Relaxed structures: Pnma GeSe(100) on Fm-3m NaI(100)

6 cells of GeSe(100) on 5 of NaI(100), with [001] along [011]; the film is strained by −0.7% and −1.3% in the plane and +0.6% along its normal. The learned potential PET-MAD placed the film on the substrate, for up to three pairs of terminations. DFT then relaxed up to 6 Å on each side of the interface, with the rest of the substrate held and the rest of the film rigid, and the same atoms of each slab alone.

The interface (60 Ge, 30 I, 30 Na and 60 Se atoms), relaxed in r2SCAN+rVV10:
180
Lattice="4.512 0 0 0 22.5599 0 0 0 57.6" pbc="T T F"
I 0.006 -0.001 6.712
I 0.006 4.511 6.712
I 0.006 9.023 6.712
I 0.006 13.535 6.712
I 0.006 18.047 6.712
Na 2.263 2.256 6.885
Na 2.263 6.768 6.885
Na 2.263 11.28 6.885
Na 2.263 15.792 6.885
Na 2.263 20.304 6.885
Na 0.012 0.005 9.921
Na 0.012 4.517 9.921
Na 0.012 9.028 9.921
Na 0.012 13.54 9.921
Na 0.012 18.052 9.921
I 2.259 2.257 9.987
I 2.259 6.769 9.987
I 2.259 11.281 9.987
I 2.259 15.793 9.987
I 2.259 20.305 9.987
I 0 0 13.144
Na 2.256 2.256 13.144
I 0 4.512 13.144
Na 2.256 6.768 13.144
I 0 9.024 13.144
Na 2.256 11.28 13.144
I 0 13.536 13.144
Na 2.256 15.792 13.144
I 0 18.048 13.144
Na 2.256 20.304 13.144
Na 0 0 16.335
I 2.256 2.256 16.335
Na 0 4.512 16.335
I 2.256 6.768 16.335
Na 0 9.024 16.335
I 2.256 11.28 16.335
Na 0 13.536 16.335
I 2.256 15.792 16.335
Na 0 18.048 16.335
I 2.256 20.304 16.335
I 4.508 -0.001 19.533
Na 2.253 2.255 19.498
I 4.509 4.512 19.532
Na 2.254 6.764 19.51
I 4.511 9.024 19.525
Na 2.255 11.278 19.523
I 4.511 13.536 19.521
Na 2.255 15.793 19.521
I 4.51 18.047 19.528
Na 2.254 20.305 19.507
I 2.242 2.258 22.662
I 2.248 6.779 22.681
Na 0 9.028 22.734
I 2.249 11.287 22.701
Na 0.007 13.536 22.718
I 2.248 15.784 22.698
Na 4.509 18.047 22.744
I 2.247 20.296 22.677
Na 4.492 0.001 22.771
Na 4.494 4.513 22.769
Se 3.701 0.312 26.137
Ge 1.948 2.197 26.064
Se 3.7 4.081 26.144
Ge 1.954 5.97 26.08
Ge 1.971 9.722 26.079
Ge 1.982 13.475 26.07
Ge 1.969 17.229 26.081
Ge 1.954 20.983 26.077
Se 3.702 7.84 26.223
Se 3.704 19.112 26.208
Se 3.701 11.595 26.267
Se 3.701 15.356 26.265
Se 1.456 13.477 28.544
Se 1.472 2.193 28.575
Se 1.467 5.947 28.578
Se 1.459 9.711 28.559
Se 1.462 17.241 28.564
Se 1.47 21.003 28.579
Ge 4.255 0.318 28.677
Ge 4.255 4.065 28.682
Ge 4.253 7.823 28.738
Ge 4.255 19.127 28.727
Ge 4.249 11.592 28.768
Ge 4.25 15.36 28.767
Ge 3.229 2.219 31.544
Ge 3.229 5.979 31.544
Ge 3.229 9.739 31.544
Ge 3.229 13.499 31.544
Ge 3.229 17.259 31.544
Ge 3.229 21.019 31.544
Se 1.525 0.332 31.808
Se 1.525 4.092 31.808
Se 1.525 7.852 31.808
Se 1.525 11.612 31.808
Se 1.525 15.372 31.808
Se 1.525 19.132 31.808
Se 3.779 2.212 34.053
Se 3.779 5.972 34.053
Se 3.779 9.732 34.053
Se 3.779 13.492 34.053
Se 3.779 17.252 34.053
Se 3.779 21.012 34.053
Ge 0.97 0.337 34.318
Ge 0.97 4.097 34.318
Ge 0.97 7.857 34.318
Ge 0.97 11.617 34.318
Ge 0.97 15.377 34.318
Ge 0.97 19.137 34.318
Ge 2.008 2.201 37.032
Ge 2.008 5.961 37.032
Ge 2.008 9.721 37.032
Ge 2.008 13.481 37.032
Ge 2.008 17.241 37.032
Ge 2.008 21.001 37.032
Se 3.71 0.328 37.295
Se 3.71 4.088 37.295
Se 3.71 7.848 37.295
Se 3.71 11.608 37.295
Se 3.71 15.368 37.295
Se 3.71 19.128 37.295
Se 1.452 2.208 39.538
Se 1.452 5.968 39.538
Se 1.452 9.728 39.538
Se 1.452 13.488 39.538
Se 1.452 17.248 39.538
Se 1.452 21.008 39.538
Ge 4.261 0.321 39.803
Ge 4.261 4.081 39.803
Ge 4.261 7.841 39.803
Ge 4.261 11.601 39.803
Ge 4.261 15.361 39.803
Ge 4.261 19.121 39.803
Ge 3.229 2.219 42.517
Ge 3.229 5.979 42.517
Ge 3.229 9.739 42.517
Ge 3.229 13.499 42.517
Ge 3.229 17.259 42.517
Ge 3.229 21.019 42.517
Se 1.525 0.332 42.782
Se 1.525 4.092 42.782
Se 1.525 7.852 42.782
Se 1.525 11.612 42.782
Se 1.525 15.372 42.782
Se 1.525 19.132 42.782
Se 3.779 2.212 45.026
Se 3.779 5.972 45.026
Se 3.779 9.732 45.026
Se 3.779 13.492 45.026
Se 3.779 17.252 45.026
Se 3.779 21.012 45.026
Ge 0.97 0.337 45.291
Ge 0.97 4.097 45.291
Ge 0.97 7.857 45.291
Ge 0.97 11.617 45.291
Ge 0.97 15.377 45.291
Ge 0.97 19.137 45.291
Ge 2.019 2.215 48.141
Ge 2.019 5.975 48.141
Ge 2.019 9.735 48.141
Ge 2.019 13.495 48.141
Ge 2.019 17.255 48.141
Ge 2.019 21.015 48.141
Se 3.739 0.333 48.344
Se 3.739 4.093 48.344
Se 3.739 7.853 48.344
Se 3.739 11.613 48.344
Se 3.739 15.373 48.344
Se 3.739 19.133 48.344
Se 1.471 2.211 50.626
Se 1.471 5.971 50.626
Se 1.471 9.731 50.626
Se 1.471 13.491 50.626
Se 1.471 17.251 50.626
Se 1.471 21.011 50.626
Ge 4.262 0.331 50.826
Ge 4.262 4.091 50.826
Ge 4.262 7.851 50.826
Ge 4.262 11.611 50.826
Ge 4.262 15.371 50.826
Ge 4.262 19.131 50.826

The strained slab of Pnma GeSe(100) alone (60 Ge and 60 Se atoms), relaxed in r2SCAN+rVV10:
120
Lattice="4.512 0 0 0 22.5599 0 0 0 38.4" pbc="T T F"
Ge 1.939 2.197 6.828
Ge 1.941 5.958 6.83
Ge 1.941 9.717 6.828
Ge 1.938 13.477 6.828
Ge 1.939 17.235 6.831
Ge 1.94 20.996 6.831
Se 3.655 0.317 7.019
Se 3.656 4.077 7.017
Se 3.658 7.838 7.017
Se 3.656 11.598 7.018
Se 3.655 15.356 7.019
Se 3.655 19.115 7.018
Se 1.407 2.197 9.305
Se 1.408 5.957 9.306
Se 1.407 9.719 9.304
Se 1.408 13.479 9.305
Se 1.407 17.237 9.307
Se 1.406 20.998 9.306
Ge 4.201 0.318 9.512
Ge 4.202 4.077 9.511
Ge 4.204 7.838 9.511
Ge 4.203 11.599 9.511
Ge 4.202 15.358 9.512
Ge 4.202 19.117 9.512
Ge 3.162 2.188 12.327
Ge 3.162 5.948 12.327
Ge 3.162 9.708 12.327
Ge 3.162 13.468 12.327
Ge 3.162 17.228 12.327
Ge 3.162 20.988 12.327
Se 1.458 0.301 12.592
Se 1.458 4.061 12.592
Se 1.458 7.821 12.592
Se 1.458 11.581 12.592
Se 1.458 15.341 12.592
Se 1.458 19.101 12.592
Se 3.712 2.181 14.836
Se 3.712 5.941 14.836
Se 3.712 9.701 14.836
Se 3.712 13.461 14.836
Se 3.712 17.221 14.836
Se 3.712 20.981 14.836
Ge 0.903 0.306 15.101
Ge 0.903 4.066 15.101
Ge 0.903 7.826 15.101
Ge 0.903 11.586 15.101
Ge 0.903 15.346 15.101
Ge 0.903 19.106 15.101
Ge 1.941 2.17 17.815
Ge 1.941 5.93 17.815
Ge 1.941 9.69 17.815
Ge 1.941 13.45 17.815
Ge 1.941 17.21 17.815
Ge 1.941 20.97 17.815
Se 3.643 0.297 18.078
Se 3.643 4.057 18.078
Se 3.643 7.817 18.078
Se 3.643 11.577 18.078
Se 3.643 15.337 18.078
Se 3.643 19.097 18.078
Se 1.384 2.177 20.322
Se 1.384 5.937 20.322
Se 1.384 9.697 20.322
Se 1.384 13.457 20.322
Se 1.384 17.217 20.322
Se 1.384 20.977 20.322
Ge 4.194 0.29 20.586
Ge 4.194 4.05 20.586
Ge 4.194 7.81 20.586
Ge 4.194 11.57 20.586
Ge 4.194 15.33 20.586
Ge 4.194 19.09 20.586
Ge 3.162 2.188 23.301
Ge 3.162 5.948 23.301
Ge 3.162 9.708 23.301
Ge 3.162 13.468 23.301
Ge 3.162 17.228 23.301
Ge 3.162 20.988 23.301
Se 1.458 0.301 23.565
Se 1.458 4.061 23.565
Se 1.458 7.821 23.565
Se 1.458 11.581 23.565
Se 1.458 15.341 23.565
Se 1.458 19.101 23.565
Se 3.712 2.181 25.809
Se 3.712 5.941 25.809
Se 3.712 9.701 25.809
Se 3.712 13.461 25.809
Se 3.712 17.221 25.809
Se 3.712 20.981 25.809
Ge 0.903 0.306 26.074
Ge 0.903 4.066 26.074
Ge 0.903 7.826 26.074
Ge 0.903 11.586 26.074
Ge 0.903 15.346 26.074
Ge 0.903 19.106 26.074
Ge 1.952 2.184 28.924
Ge 1.952 5.944 28.924
Ge 1.952 9.704 28.924
Ge 1.952 13.464 28.924
Ge 1.952 17.224 28.924
Ge 1.952 20.984 28.924
Se 3.672 0.303 29.128
Se 3.672 4.063 29.128
Se 3.672 7.823 29.128
Se 3.672 11.583 29.128
Se 3.672 15.343 29.128
Se 3.672 19.103 29.128
Se 1.404 2.181 31.409
Se 1.404 5.941 31.409
Se 1.404 9.701 31.409
Se 1.404 13.461 31.409
Se 1.404 17.221 31.409
Se 1.404 20.981 31.409
Ge 4.195 0.3 31.61
Ge 4.195 4.061 31.61
Ge 4.195 7.821 31.61
Ge 4.195 11.58 31.61
Ge 4.195 15.34 31.61
Ge 4.195 19.1 31.61
